Relaxed crystal structures

Na2HgSnSe4 (I-4), relaxed in HSE06:
{"group": "I-4", "cell": {"a": 6.684, "c": 11.183}, "sites": [["Na", "2a", 0, 0, 0], ["Na", "2c", 0, 0.5, 0.25], ["Hg", "2b", 0, 0, 0.5], ["Sn", "2d", 0, 0.5, 0.75], ["Se", "8g", 0.2133, 0.2635, 0.6269]]}

Na2ZnSnS4 (I-4), relaxed in HSE06:
{"group": "I-4", "cell": {"a": 6.361, "c": 9.88}, "sites": [["Na", "2a", 0, 0, 0], ["Na", "2c", 0, 0.5, 0.25], ["Zn", "2b", 0, 0, 0.5], ["Sn", "2d", 0, 0.5, 0.75], ["S", "8g", 0.1978, 0.251, 0.6198]]}

Li2ZnSiS4 (I-42m), relaxed in HSE06:
{"group": "I-42m", "cell": {"a": 5.227, "c": 11.237}, "sites": [["Zn", "2a", 0, 0, 0], ["Si", "2b", 0, 0, 0.5], ["Li", "4d", 0, 0.5, 0.25], ["S", "8i", 0.2698, 0.2698, 0.1148]]}

Li2CdSiS4 (I-4), relaxed in HSE06:
{"group": "I-4", "cell": {"a": 5.624, "c": 10.578}, "sites": [["Li", "2a", 0, 0, 0], ["Li", "2c", 0, 0.5, 0.25], ["Cd", "2b", 0, 0, 0.5], ["Si", "2d", 0, 0.5, 0.75], ["S", "8g", 0.2319, 0.2882, 0.6372]]}

K2ZnSiS4 (I-4), relaxed in HSE06:
{"group": "I-4", "cell": {"a": 6.878, "c": 8.419}, "sites": [["K", "2a", 0, 0, 0], ["K", "2c", 0, 0.5, 0.25], ["Zn", "2b", 0, 0, 0.5], ["Si", "2d", 0, 0.5, 0.75], ["S", "8g", 0.1432, 0.2754, 0.6197]]}

Cs2ZnSiS4 (C2), relaxed in HSE06:
{"group": "C2", "cell": {"a": 7.551, "b": 12.371, "c": 5.866, "beta": 112.36}, "sites": [["Cs", "2a", 0, 0.36, 0], ["Cs", "2b", 0, 0.6502, 0.5], ["Zn", "2a", 0, 0.0019, 0], ["Si", "2b", 0, 0.0083, 0.5], ["S", "4c", 0.1711, 0.1026, 0.8104], ["S", "4c", 0.1742, 0.9103, 0.369]]}

Rb2ZnSiS4 (C2), relaxed in HSE06:
{"group": "C2", "cell": {"a": 7.404, "b": 11.709, "c": 5.823, "beta": 113.68}, "sites": [["Rb", "2a", 0, 0.36, 0], ["Rb", "2b", 0, 0.6443, 0.5], ["Zn", "2a", 0, -0.0028, 0], ["Si", "2b", 0, 0.0067, 0.5], ["S", "4c", 0.1774, 0.1054, 0.8187], ["S", "4c", 0.1818, 0.9028, 0.3787]]}

Cs2ZnSiS4 (Imm2), relaxed in HSE06:
{"group": "Imm2", "cell": {"a": 7.252, "b": 12.025, "c": 5.855}, "sites": [["Cs", "4d", 0, 0.314, 0.51], ["Zn", "2a", 0, 0, 0.7103], ["Si", "2a", 0, 0, 0.2144], ["S", "4d", 0, 0.1409, -0.0091], ["S", "4c", 0.2343, 0, 0.4315]]}
